Computed properties of HgAl4As4Se (R3m)

This crystal was built from ZnAl4As4Se (R3m; itself a constructed crystal) by replacing Zn by Hg.

Method
The geometry is from HSE06 (our DFT code, 420 eV cutoff) under symmetry constraints. Values from r2SCAN (our DFT code) and the machine-learned potential PET-OMat-S follow a separate relaxation.

Computing times, on virtual CPUs of a shared AMD EPYC server
Method | k-points | One run
HSE06 (our DFT code) | 5×5×5 | 2.4 min on 4 CPUs
HSE06 (VASP) | 4×4×4 | not given
r2SCAN (our DFT code) | 10×10×10 | 3 min on 2 CPUs
LAK (VASP) | 10×10×10 | not given
TASK (VASP) | 10×10×10 | not given
r2SCAN0 (VASP) | 5×5×5 | not given
G0W0@r2SCAN (VASP) | 3×3×3 | not given
evGW0@r2SCAN (VASP) | 3×3×3 | not given
PET-OMat-S | n/a | under 1 s on 1 CPU
One run is the wall time to compute the 10-atom cell from scratch, at fixed geometry with those k-points, plus any analysis of its bands, orbitals and charges, which differs between methods. Semilocal runs correct the energies, forces and stresses of HSE06 (our DFT code) and HSE06 (VASP) for a coarse k-mesh, and a single run's time leaves them out.

Spin-orbit coupling is left out of the properties listed below, though the crystal holds Hg.

Properties
Property | HSE06 | r2SCAN | PET-OMat-S
Band gap (eV) | 1.91 | 1.52 | n/a
Formation energy (eV/atom) | −0.570 | −0.565 | −0.425
Volume per atom (Å³) | 23.97 | 23.93 | 24.69
Bulk modulus (GPa) | n/a | n/a | 62
Harmonic-mean electron mass (m_e) | n/a | 0.128 | n/a
Harmonic-mean hole mass (m_e) | n/a | 0.32 | n/a

In HSE06 the gap is direct; the valence edge is mainly Se p and As p. The self-consistent evGW0@r2SCAN in the program VASP gives a band gap of 2.08 eV. r2SCAN0 typically makes a semiconductor's gap 0.7 eV too wide. The hybrid r2SCAN0 in the program VASP disagrees on the band gap, giving 2.81 eV. OptB88-vdW in the program VASP disagrees on the band gap, giving 1.00 eV.

Stability
At 0 K, PET-OMat-S finds no imaginary vibration in a supercell of 40 atoms.

Structure
The crystal is trigonal (R3m). Its primitive cell in extended XYZ format, in Å:
10
Lattice="2.0292 3.5147 0 -2.0292 3.5147 0 0 -2.3432 16.8069" pbc="T T T"
Al 0 4.686 6.847
Al 0 2.343 13.383
Al 0 2.343 3.592
Al 0 0 10.113
Hg 0 4.686 16.702
As 0 4.686 14.155
As 0 4.686 4.381
As 0 2.343 10.914
As 0 0 7.649
Se 0 2.343 1.2

Hg has 1 As at 2.55 and 3 Se at 2.68 Å.